Relaxed surfaces of Co3PtTe8 (C2/m)

Miller indices refer to the conventional cell with roughly a = 11.0 Å, b = 7.8 Å, c = 8.6 Å, beta = 128.9°. A slab's termination, or an adsorbate's site, needn't be the most stable one. Unless it was free, the lattice is the bulk crystal's, which may come from another functional.

A (20-1) slab (6 Co, 2 Pt and 16 Te atoms), relaxed in r2SCAN+rVV10:
24
Lattice="7.6767 0 0 -3.8384 6.6509 0 0 0 22.3598" pbc="T T F"
Te 1.822 1.161 7.1
Te 5.855 1.161 7.1
Te 0 4.324 7.093
Te 3.838 4.439 7.148
Pt 0 6.646 8.447
Co 0 0.01 8.481
Co -1.908 3.323 8.472
Co 1.908 3.323 8.472
Te 0 2.225 9.774
Te 3.838 2.311 9.762
Te -1.998 5.495 9.783
Te 1.998 5.495 9.783
Te 1.998 1.141 12.577
Te 5.679 1.141 12.577
Te 3.838 4.324 12.598
Te 0 4.41 12.586
Co -1.908 3.313 13.888
Co 1.908 3.313 13.888
Co 0 6.626 13.879
Pt 3.838 6.64 13.913
Te 3.838 2.197 15.212
Te 0 2.312 15.267
Te -1.822 5.474 15.26
Te 1.822 5.474 15.26
